Relaxed structures from a DFT study of the fcc Rh(111) / 4 atomic planes of rock-salt TiN(001) / fcc Rh(111) junction

They can include metastable forms and reference structures, such as a clean host or a free molecule. Learned potentials proposed many of the starting structures, and made any amorphous part.

The stack (N44Rh160Ti44), relaxed in r2SCAN under constraints:
248
Lattice="9.6145 0 0 2.9341 10.3556 0 0 0 42" pbc="T T F"
Rh 4.054 0.24 6.5
Rh 6.641 0.887 6.5
Rh 9.228 1.534 6.5
Rh 2.2 2.181 6.5
Rh 4.787 2.829 6.5
Rh 7.374 3.476 6.5
Rh 9.961 4.123 6.5
Rh 2.934 4.77 6.5
Rh 5.521 5.418 6.5
Rh 8.108 6.065 6.5
Rh 10.695 6.712 6.5
Rh 3.667 7.359 6.5
Rh 6.254 8.006 6.5
Rh 8.841 8.654 6.5
Rh 11.428 9.301 6.5
Rh 4.401 9.948 6.5
Rh 8.124 0.451 8.698
Rh 1.096 1.098 8.698
Rh 3.683 1.745 8.698
Rh 6.27 2.392 8.698
Rh 8.857 3.04 8.698
Rh 1.83 3.687 8.698
Rh 4.417 4.334 8.698
Rh 7.004 4.981 8.698
Rh 9.591 5.628 8.698
Rh 2.563 6.276 8.698
Rh 5.15 6.923 8.698
Rh 7.737 7.57 8.698
Rh 10.324 8.217 8.698
Rh 3.297 8.865 8.698
Rh 5.884 9.512 8.698
Rh 8.471 10.159 8.698
Rh 9.608 0.002 10.847
Rh 2.581 0.661 10.833
Rh 5.173 1.318 10.834
Rh 7.758 1.972 10.839
Rh 10.347 2.62 10.853
Rh 3.321 3.267 10.878
Rh 5.903 3.906 10.902
Rh 8.49 4.547 10.903
Rh 11.082 5.193 10.903
Rh 4.054 5.837 10.917
Rh 6.632 6.482 10.908
Rh 9.216 7.122 10.891
Rh 11.802 7.767 10.881
Rh 4.772 8.403 10.873
Rh 7.361 9.05 10.857
Rh 9.952 9.703 10.853
Rh 4.068 0.229 12.954
Rh 6.652 0.883 12.964
Rh 9.232 1.54 12.978
Rh 2.206 2.185 13.01
Rh 11.438 9.269 13.05
Rh 4.414 9.925 12.995
Rh 4.802 2.815 13.082
Rh 7.392 3.434 13.13
Rh 9.987 4.085 13.146
Rh 5.537 5.404 13.145
Rh 8.111 6.056 13.108
Rh 10.691 6.705 13.1
Rh 3.655 7.356 13.12
Rh 6.237 7.98 13.119
Rh 8.839 8.614 13.077
Rh 2.962 4.746 13.152
Rh 8.132 0.463 15.097
Rh 1.11 1.1 15.114
Rh 8.473 10.17 15.11
Rh 3.681 1.709 15.171
Rh 5.901 9.556 15.178
Rh 7.049 4.989 15.305
Rh 9.597 5.66 15.264
Rh 2.54 6.332 15.284
Rh 6.272 2.296 15.372
Rh 3.299 8.966 15.405
Rh 8.891 3.002 15.458
Rh 1.902 3.694 15.479
Rh 4.525 4.306 15.48
Rh 5.064 6.971 15.481
Rh 7.68 7.586 15.492
Rh 10.302 8.258 15.478
Ti 8.088 0.428 17.498
Ti 1.425 1.415 17.465
Ti 4.313 2.342 17.51
Ti 5.225 8.877 17.526
Ti 8.097 9.814 17.471
N 6.178 1.406 17.58
N 9.058 2.348 17.57
N 2.317 3.28 17.606
Ti 7.179 3.322 17.552
N 5.193 4.218 17.622
Ti 10.007 4.258 17.566
Ti 3.257 5.148 17.556
Ti 6.257 6.074 17.575
N 4.338 7.006 17.62
Ti 9.148 6.975 17.592
Ti 2.361 7.893 17.569
N 7.219 7.942 17.618
N 10.086 8.876 17.589
N 3.352 9.803 17.56
N 3.302 0.43 17.667
N 8.125 5.154 17.739
N 11.015 6.073 17.762
N 8.106 0.434 19.626
N 1.371 1.373 19.633
Ti 3.295 0.431 19.681
Ti 6.181 1.382 19.685
N 4.264 2.322 19.673
Ti 9.077 2.317 19.689
Ti 2.342 3.262 19.719
N 7.15 3.262 19.685
Ti 5.212 4.207 19.725
N 10.04 4.197 19.717
N 3.32 5.141 19.706
N 6.21 6.082 19.699
Ti 4.316 7.012 19.73
N 9.102 7.026 19.726
N 2.381 7.962 19.699
Ti 7.196 7.965 19.729
N 5.266 8.899 19.677
Ti 10.068 8.906 19.712
Ti 3.343 9.839 19.676
N 8.155 9.846 19.667
Ti 8.108 5.145 19.77
Ti 11.029 6.081 19.789
Ti 8.092 0.432 21.749
N 3.296 0.432 21.843
Ti 1.398 1.368 21.765
N 6.187 1.373 21.828
Ti 4.292 2.306 21.812
N 9.08 2.317 21.814
N 2.357 3.253 21.846
Ti 7.165 3.255 21.814
Ti 10.045 4.198 21.844
Ti 2.377 7.966 21.83
Ti 5.245 8.907 21.812
N 10.061 8.91 21.844
N 3.339 9.844 21.815
Ti 8.121 9.857 21.809
N 5.241 4.193 21.862
Ti 3.323 5.134 21.854
N 8.136 5.142 21.901
Ti 6.205 6.088 21.854
N 11.016 6.082 21.913
N 4.285 7.026 21.873
Ti 9.098 7.033 21.861
N 7.174 7.972 21.863
N 8.105 0.444 23.782
N 1.378 1.363 23.788
N 4.316 2.298 23.915
Ti 9.119 2.258 23.946
N 7.193 3.233 23.925
N 6.205 6.081 23.87
N 5.225 8.927 23.923
N 8.105 9.866 23.918
Ti 3.241 0.435 23.985
Ti 6.243 1.363 23.957
Ti 2.334 3.192 23.972
Ti 5.196 4.174 24.02
N 10.065 4.165 23.963
N 3.329 5.104 23.963
Ti 11.016 6.093 24.042
N 9.09 7.063 23.974
N 2.357 7.993 23.954
Ti 7.22 7.994 24.017
Ti 10.088 8.978 23.981
Ti 3.298 9.897 23.971
Ti 8.072 5.103 24.067
Ti 4.335 7.059 24.074
Rh 5.016 2.222 26.05
Rh 7.634 2.837 26.047
Rh 10.255 3.517 26.068
Rh 9.159 7.902 26.137
Rh 11.778 8.62 26.072
Rh 4.79 9.303 26.055
Rh 7.412 9.915 26.062
Rh 6.991 0.248 26.245
Rh 2.486 1.587 26.244
Rh 3.254 4.214 26.16
Rh 9.545 0.916 26.273
Rh 5.85 4.803 26.376
Rh 8.423 5.422 26.432
Rh 11.017 6.066 26.439
Rh 3.994 6.707 26.419
Rh 6.564 7.311 26.35
Rh 2.911 0.001 28.383
Rh 5.485 0.658 28.397
Rh 8.06 1.308 28.43
Rh 1.025 1.959 28.438
Rh 3.604 2.609 28.414
Rh 6.189 3.231 28.426
Rh 7.687 8.421 28.443
Rh 10.277 9.041 28.402
Rh 3.256 9.695 28.389
Rh 8.79 3.867 28.465
Rh 1.773 4.524 28.496
Rh 5.092 7.793 28.52
Rh 4.365 5.181 28.55
Rh 6.952 5.839 28.584
Rh 9.535 6.494 28.571
Rh 2.501 7.149 28.555
Rh 1.417 0.446 30.633
Rh 4.003 1.091 30.619
Rh 6.582 1.734 30.632
Rh 9.166 2.375 30.648
Rh 8.787 9.513 30.632
Rh 11.375 10.156 30.635
Rh 2.138 3.019 30.658
Rh 4.722 3.656 30.666
Rh 7.311 4.305 30.681
Rh 9.903 4.958 30.684
Rh 2.878 5.613 30.692
Rh 5.466 6.272 30.704
Rh 8.057 6.928 30.702
Rh 10.642 7.582 30.697
Rh 3.617 8.229 30.68
Rh 6.204 8.876 30.655
Rh 6.954 0.235 32.839
Rh 9.541 0.882 32.839
Rh 2.514 1.529 32.839
Rh 5.101 2.177 32.839
Rh 7.688 2.824 32.839
Rh 10.275 3.471 32.839
Rh 3.247 4.118 32.839
Rh 5.834 4.765 32.839
Rh 8.421 5.413 32.839
Rh 11.008 6.06 32.839
Rh 3.981 6.707 32.839
Rh 6.568 7.354 32.839
Rh 9.155 8.002 32.839
Rh 11.742 8.649 32.839
Rh 4.714 9.296 32.839
Rh 7.301 9.943 32.839
Rh 2.884 0.024 35.037
Rh 5.471 0.671 35.037
Rh 8.058 1.318 35.037
Rh 1.031 1.966 35.037
Rh 3.618 2.613 35.037
Rh 6.205 3.26 35.037
Rh 8.792 3.907 35.037
Rh 1.764 4.555 35.037
Rh 4.351 5.202 35.037
Rh 6.938 5.849 35.037
Rh 9.525 6.496 35.037
Rh 2.498 7.143 35.037
Rh 5.085 7.791 35.037
Rh 7.672 8.438 35.037
Rh 10.259 9.085 35.037
Rh 3.231 9.732 35.037

The stack (N44Rh160Ti44), relaxed in r2SCAN under constraints:
248
Lattice="9.6145 0 0 2.9341 10.3556 0 0 0 42" pbc="T T F"
Rh 4.054 0.24 6.5
Rh 6.641 0.887 6.5
Rh 9.228 1.534 6.5
Rh 2.2 2.181 6.5
Rh 4.787 2.829 6.5
Rh 7.374 3.476 6.5
Rh 9.961 4.123 6.5
Rh 2.934 4.77 6.5
Rh 5.521 5.418 6.5
Rh 8.108 6.065 6.5
Rh 10.695 6.712 6.5
Rh 3.667 7.359 6.5
Rh 6.254 8.006 6.5
Rh 8.841 8.654 6.5
Rh 11.428 9.301 6.5
Rh 4.401 9.948 6.5
Rh 8.124 0.451 8.698
Rh 1.096 1.098 8.698
Rh 3.683 1.745 8.698
Rh 6.27 2.392 8.698
Rh 8.857 3.04 8.698
Rh 1.83 3.687 8.698
Rh 4.417 4.334 8.698
Rh 7.004 4.981 8.698
Rh 9.591 5.628 8.698
Rh 2.563 6.276 8.698
Rh 5.15 6.923 8.698
Rh 7.737 7.57 8.698
Rh 10.324 8.217 8.698
Rh 3.297 8.865 8.698
Rh 5.884 9.512 8.698
Rh 8.471 10.159 8.698
Rh 7.755 1.946 10.845
Rh 10.342 2.604 10.832
Rh 3.319 3.261 10.834
Rh 5.904 3.914 10.839
Rh 2.574 0.637 10.855
Rh 5.165 1.29 10.853
Rh 8.493 4.561 10.856
Rh 11.081 5.209 10.882
Rh 4.049 5.846 10.903
Rh 6.638 6.488 10.902
Rh 9.229 7.134 10.905
Rh 11.814 7.78 10.917
Rh 4.778 8.423 10.904
Rh 7.363 9.063 10.889
Rh 9.949 9.708 10.879
Rh 12.533 10.344 10.871
Rh 6.651 0.857 13.042
Rh 9.242 1.513 12.988
Rh 2.214 2.172 12.953
Rh 4.797 2.826 12.966
Rh 7.377 3.482 12.982
Rh 9.968 4.125 13.016
Rh 4.053 0.2 13.072
Rh 2.95 4.753 13.091
Rh 5.54 5.374 13.132
Rh 8.134 6.028 13.147
Rh 3.681 7.347 13.135
Rh 6.256 7.997 13.107
Rh 8.836 8.648 13.1
Rh 11.415 9.297 13.124
Rh 4.387 9.919 13.111
Rh 10.724 6.689 13.154
Rh 3.684 1.754 15.109
Rh 6.277 2.399 15.099
Rh 8.869 3.038 15.115
Rh 1.111 1.136 15.161
Rh 1.825 3.644 15.185
Rh 5.185 6.934 15.285
Rh 7.74 7.602 15.263
Rh 10.297 8.273 15.294
Rh 8.13 0.546 15.379
Rh 4.42 4.236 15.393
Rh 7.039 4.952 15.465
Rh 9.665 5.633 15.479
Rh 2.671 6.249 15.473
Rh 3.213 8.91 15.485
Rh 5.83 9.522 15.493
Rh 8.451 10.203 15.47
Ti 0.467 0.5 17.52
Ti 3.349 1.435 17.468
Ti 6.281 2.417 17.493
Ti 9.223 3.39 17.469
Ti 2.49 4.321 17.514
N 5.331 0.496 17.587
N 8.212 1.429 17.572
N 4.358 3.387 17.573
N 7.237 4.324 17.575
Ti 5.352 5.304 17.552
N 10.11 5.257 17.609
N 3.374 6.195 17.624
Ti 8.182 6.231 17.565
Ti 11.058 7.125 17.557
Ti 4.446 8.051 17.574
Ti 7.325 8.949 17.59
N 12.133 8.983 17.619
N 5.397 9.92 17.616
Ti 10.149 9.875 17.566
N 1.48 2.408 17.67
N 6.31 7.131 17.756
N 9.198 8.05 17.755
N 6.285 2.411 19.63
N 9.166 3.352 19.634
N 0.512 0.522 19.677
Ti 5.315 0.53 19.712
N 3.402 1.468 19.667
Ti 8.203 1.461 19.677
Ti 1.476 2.41 19.681
Ti 4.362 3.358 19.687
N 2.444 4.3 19.673
Ti 7.255 4.296 19.693
N 5.33 5.24 19.688
Ti 10.136 5.24 19.718
Ti 3.394 6.185 19.727
N 8.222 6.176 19.718
N 11.115 7.119 19.707
N 4.391 8.061 19.7
N 7.283 9.004 19.726
Ti 12.11 8.99 19.729
Ti 5.376 9.944 19.73
N 10.175 9.94 19.698
Ti 6.292 7.123 19.773
Ti 9.21 8.06 19.786
Ti 0.493 0.53 21.813
N 5.307 0.532 21.846
Ti 3.368 1.479 21.809
N 8.199 1.467 21.819
N 1.477 2.409 21.843
Ti 6.272 2.41 21.754
Ti 9.191 3.346 21.765
N 4.367 3.351 21.828
Ti 2.472 4.285 21.81
N 7.26 4.295 21.816
Ti 5.346 5.232 21.817
N 10.152 5.232 21.845
Ti 8.228 6.176 21.844
Ti 10.172 9.943 21.832
N 3.422 6.171 21.862
N 6.317 7.12 21.902
Ti 11.118 7.114 21.853
Ti 4.386 8.067 21.855
N 9.198 8.06 21.911
Ti 7.279 9.012 21.862
N 12.08 9.004 21.873
N 5.355 9.951 21.864
N 6.281 2.423 23.798
N 9.172 3.342 23.778
N 0.474 0.55 23.926
N 3.352 1.489 23.92
Ti 7.304 4.241 23.947
N 2.495 4.278 23.912
N 5.376 5.212 23.925
N 4.387 8.059 23.87
Ti 5.341 0.596 23.983
Ti 8.164 1.523 23.974
Ti 1.418 2.416 23.989
Ti 4.414 3.342 23.959
Ti 10.139 5.167 23.973
N 8.247 6.145 23.961
Ti 3.38 6.153 24.017
N 11.126 7.081 23.967
Ti 9.185 8.061 24.044
N 7.271 9.038 23.967
Ti 5.402 9.972 24.022
N 10.153 9.973 23.956
Ti 6.25 7.084 24.066
Ti 12.125 9.039 24.076
Rh 5.845 4.849 26.05
Rh 7.056 0.265 26.079
Rh 9.681 0.956 26.056
Rh 2.69 1.567 26.058
Rh 3.23 4.231 26.061
Rh 8.467 5.519 26.063
Rh 11.08 6.222 26.146
Rh 5.214 2.253 26.228
Rh 7.372 9.911 26.156
Rh 7.762 2.922 26.275
Rh 10.32 3.594 26.26
Rh 4.064 6.814 26.365
Rh 6.638 7.43 26.432
Rh 9.232 8.077 26.441
Rh 11.824 8.715 26.421
Rh 4.781 9.324 26.365
Rh 5.556 0.694 28.404
Rh 8.15 1.345 28.391
Rh 1.124 2.007 28.387
Rh 3.702 2.664 28.391
Rh 6.275 3.316 28.431
Rh 8.854 3.966 28.439
Rh 1.82 4.617 28.423
Rh 4.401 5.239 28.422
Rh 2.966 0.075 28.452
Rh 7.002 5.874 28.463
Rh 9.601 6.53 28.492
Rh 2.578 7.187 28.546
Rh 3.305 9.802 28.526
Rh 5.167 7.845 28.584
Rh 7.751 8.5 28.573
Rh 10.331 9.156 28.559
Rh 4.068 1.166 30.634
Rh 6.655 1.808 30.635
Rh 9.246 2.453 30.635
Rh 2.219 3.098 30.62
Rh 4.797 3.743 30.631
Rh 7.381 4.383 30.648
Rh 1.486 0.528 30.659
Rh 9.967 5.027 30.659
Rh 2.937 5.664 30.667
Rh 5.525 6.311 30.681
Rh 8.117 6.964 30.685
Rh 10.707 7.62 30.692
Rh 3.68 8.278 30.705
Rh 6.272 8.935 30.704
Rh 8.857 9.589 30.699
Rh 11.446 10.237 30.684
Rh 7.023 0.301 32.84
Rh 9.61 0.949 32.84
Rh 2.583 1.596 32.84
Rh 5.17 2.243 32.84
Rh 7.757 2.89 32.84
Rh 10.344 3.537 32.84
Rh 3.316 4.185 32.84
Rh 5.903 4.832 32.84
Rh 8.49 5.479 32.84
Rh 11.077 6.126 32.84
Rh 4.05 6.774 32.84
Rh 6.637 7.421 32.84
Rh 9.224 8.068 32.84
Rh 11.811 8.715 32.84
Rh 4.783 9.363 32.84
Rh 7.37 10.01 32.84
Rh 2.953 0.09 35.038
Rh 5.54 0.738 35.038
Rh 8.127 1.385 35.038
Rh 1.1 2.032 35.038
Rh 3.687 2.679 35.038
Rh 6.274 3.327 35.038
Rh 8.861 3.974 35.038
Rh 1.833 4.621 35.038
Rh 4.42 5.268 35.038
Rh 7.007 5.915 35.038
Rh 9.594 6.563 35.038
Rh 2.567 7.21 35.038
Rh 5.154 7.857 35.038
Rh 7.741 8.504 35.038
Rh 10.328 9.152 35.038
Rh 3.3 9.799 35.038

The stack (N44Rh160Ti44), relaxed in r2SCAN under constraints:
248
Lattice="9.6145 0 0 2.9341 10.3556 0 0 0 42" pbc="T T F"
Rh 4.054 0.24 6.5
Rh 6.641 0.887 6.5
Rh 9.228 1.534 6.5
Rh 2.2 2.181 6.5
Rh 4.787 2.829 6.5
Rh 7.374 3.476 6.5
Rh 9.961 4.123 6.5
Rh 2.934 4.77 6.5
Rh 5.521 5.418 6.5
Rh 8.108 6.065 6.5
Rh 10.695 6.712 6.5
Rh 3.667 7.359 6.5
Rh 6.254 8.006 6.5
Rh 8.841 8.654 6.5
Rh 11.428 9.301 6.5
Rh 4.401 9.948 6.5
Rh 8.124 0.451 8.698
Rh 1.096 1.098 8.698
Rh 3.683 1.745 8.698
Rh 6.27 2.392 8.698
Rh 8.857 3.04 8.698
Rh 1.83 3.687 8.698
Rh 4.417 4.334 8.698
Rh 7.004 4.981 8.698
Rh 9.591 5.628 8.698
Rh 2.563 6.276 8.698
Rh 5.15 6.923 8.698
Rh 7.737 7.57 8.698
Rh 10.324 8.217 8.698
Rh 3.297 8.865 8.698
Rh 5.884 9.512 8.698
Rh 8.471 10.159 8.698
Rh 9.608 0.003 10.846
Rh 2.581 0.661 10.833
Rh 5.173 1.318 10.834
Rh 7.758 1.972 10.839
Rh 10.347 2.62 10.854
Rh 3.32 3.267 10.88
Rh 5.902 3.905 10.903
Rh 8.49 4.546 10.902
Rh 11.082 5.193 10.904
Rh 4.054 5.837 10.917
Rh 6.631 6.481 10.907
Rh 9.216 7.122 10.89
Rh 11.802 7.766 10.88
Rh 4.772 8.403 10.873
Rh 7.361 9.051 10.856
Rh 9.952 9.703 10.853
Rh 4.068 0.229 12.954
Rh 6.651 0.883 12.964
Rh 9.231 1.54 12.979
Rh 2.206 2.184 13.012
Rh 11.438 9.269 13.047
Rh 4.414 9.926 12.992
Rh 4.802 2.813 13.087
Rh 7.392 3.433 13.132
Rh 9.987 4.085 13.147
Rh 5.537 5.404 13.142
Rh 8.111 6.055 13.107
Rh 10.69 6.705 13.1
Rh 3.655 7.356 13.121
Rh 6.238 7.979 13.116
Rh 8.839 8.613 13.075
Rh 2.962 4.747 13.153
Rh 8.132 0.461 15.097
Rh 1.109 1.099 15.114
Rh 8.472 10.169 15.109
Rh 3.68 1.706 15.177
Rh 5.9 9.554 15.172
Rh 7.046 4.991 15.3
Rh 9.596 5.661 15.264
Rh 2.539 6.333 15.287
Rh 6.272 2.295 15.383
Rh 3.3 8.966 15.398
Rh 8.892 3.005 15.461
Rh 1.903 3.694 15.48
Rh 4.526 4.307 15.479
Rh 5.065 6.971 15.483
Rh 7.681 7.585 15.492
Rh 10.303 8.26 15.475
Ti 8.104 0.445 17.496
Ti 1.439 1.429 17.467
Ti 4.324 2.357 17.514
Ti 5.235 8.892 17.524
Ti 8.109 9.828 17.467
N 6.189 1.422 17.576
N 9.069 2.362 17.572
N 2.328 3.294 17.609
Ti 7.189 3.339 17.553
N 5.205 4.232 17.622
Ti 10.017 4.271 17.565
Ti 3.269 5.161 17.555
Ti 6.27 6.088 17.575
N 4.349 7.02 17.62
Ti 9.158 6.987 17.593
Ti 2.369 7.908 17.569
N 7.23 7.956 17.617
N 10.097 8.889 17.585
N 3.363 9.818 17.56
N 3.312 0.445 17.666
N 8.138 5.168 17.743
N 11.026 6.086 17.76
N 8.117 0.448 19.624
N 1.382 1.389 19.634
Ti 3.31 0.447 19.683
Ti 6.196 1.397 19.682
N 4.276 2.337 19.673
Ti 9.089 2.332 19.689
Ti 2.351 3.276 19.72
N 7.162 3.276 19.687
Ti 5.222 4.221 19.727
N 10.052 4.211 19.718
N 3.331 5.155 19.706
N 6.222 6.096 19.699
Ti 4.327 7.025 19.729
N 9.113 7.04 19.727
N 2.392 7.975 19.698
Ti 7.205 7.979 19.728
N 5.277 8.913 19.676
Ti 10.077 8.921 19.709
Ti 3.354 9.853 19.676
N 8.167 9.86 19.665
Ti 8.121 5.158 19.772
Ti 11.042 6.094 19.789
Ti 8.102 0.449 21.748
N 3.308 0.447 21.838
Ti 1.408 1.385 21.765
N 6.198 1.388 21.831
Ti 4.308 2.323 21.81
N 9.092 2.332 21.819
Ti 7.178 3.267 21.817
Ti 10.055 4.211 21.847
Ti 2.386 7.978 21.827
Ti 5.258 8.92 21.809
N 10.072 8.923 21.839
N 3.35 9.859 21.81
Ti 8.136 9.874 21.808
N 2.368 3.267 21.851
N 5.253 4.206 21.864
Ti 3.333 5.147 21.854
N 8.147 5.155 21.903
Ti 6.219 6.096 21.854
N 11.027 6.095 21.912
N 4.296 7.038 21.871
Ti 9.109 7.046 21.861
N 7.186 7.986 21.861
N 8.118 0.457 23.776
N 1.392 1.375 23.795
N 4.325 2.311 23.915
N 7.202 3.249 23.928
N 6.218 6.098 23.871
N 5.234 8.943 23.92
Ti 3.305 9.911 23.944
N 8.114 9.879 23.916
Ti 3.26 0.455 23.961
Ti 6.26 1.382 23.982
Ti 9.127 2.272 23.972
Ti 2.34 3.205 23.983
Ti 5.206 4.186 24.022
N 10.074 4.181 23.964
N 3.34 5.121 23.962
Ti 11.04 6.099 24.041
N 9.101 7.081 23.976
N 2.366 8.01 23.952
Ti 7.229 8.007 24.013
Ti 10.094 8.991 23.968
Ti 8.091 5.115 24.069
Ti 4.355 7.071 24.071
Rh 4.78 9.315 26.045
Rh 5.001 2.238 26.057
Rh 7.624 2.85 26.057
Rh 10.25 3.539 26.076
Rh 9.161 7.935 26.141
Rh 11.773 8.641 26.062
Rh 7.396 9.928 26.055
Rh 2.48 1.553 26.235
Rh 3.255 4.25 26.152
Rh 6.987 0.211 26.251
Rh 9.546 0.883 26.273
Rh 5.847 4.838 26.36
Rh 8.418 5.445 26.422
Rh 11.01 6.083 26.44
Rh 3.988 6.732 26.428
Rh 6.561 7.346 26.365
Rh 1.417 0.489 28.429
Rh 3.99 1.141 28.393
Rh 6.565 1.798 28.384
Rh 9.155 2.459 28.39
Rh 2.135 3.111 28.404
Rh 4.725 3.731 28.449
Rh 6.223 8.921 28.421
Rh 8.806 9.544 28.417
Rh 11.385 10.195 28.437
Rh 7.321 4.36 28.524
Rh 8.047 6.974 28.545
Rh 10.638 7.63 28.49
Rh 3.622 8.287 28.462
Rh 9.91 5.004 28.558
Rh 2.876 5.661 28.572
Rh 5.459 6.315 28.583
Rh 2.896 0.063 30.63
Rh 5.473 0.707 30.619
Rh 8.06 1.352 30.633
Rh 1.037 1.998 30.634
Rh 3.625 2.639 30.633
Rh 3.245 9.778 30.647
Rh 6.207 3.277 30.657
Rh 8.795 3.925 30.682
Rh 1.769 4.572 30.697
Rh 4.354 5.226 30.702
Rh 6.946 5.883 30.704
Rh 9.534 6.541 30.691
Rh 2.509 7.197 30.683
Rh 5.1 7.849 30.68
Rh 7.689 8.497 30.664
Rh 10.274 9.133 30.657
Rh 6.964 0.269 32.839
Rh 9.551 0.916 32.839
Rh 2.523 1.563 32.839
Rh 5.11 2.21 32.839
Rh 7.697 2.857 32.839
Rh 10.284 3.505 32.839
Rh 3.257 4.152 32.839
Rh 5.844 4.799 32.839
Rh 8.431 5.446 32.839
Rh 11.018 6.094 32.839
Rh 3.99 6.741 32.839
Rh 6.577 7.388 32.839
Rh 9.164 8.035 32.839
Rh 11.751 8.682 32.839
Rh 4.724 9.33 32.839
Rh 7.311 9.977 32.839
Rh 1.419 0.479 35.036
Rh 4.006 1.127 35.036
Rh 6.593 1.774 35.036
Rh 9.18 2.421 35.036
Rh 2.153 3.068 35.036
Rh 4.74 3.716 35.036
Rh 7.327 4.363 35.036
Rh 9.914 5.01 35.036
Rh 2.886 5.657 35.036
Rh 5.473 6.305 35.036
Rh 8.06 6.952 35.036
Rh 10.647 7.599 35.036
Rh 3.62 8.246 35.036
Rh 6.207 8.893 35.036
Rh 8.794 9.541 35.036
Rh 11.381 10.188 35.036
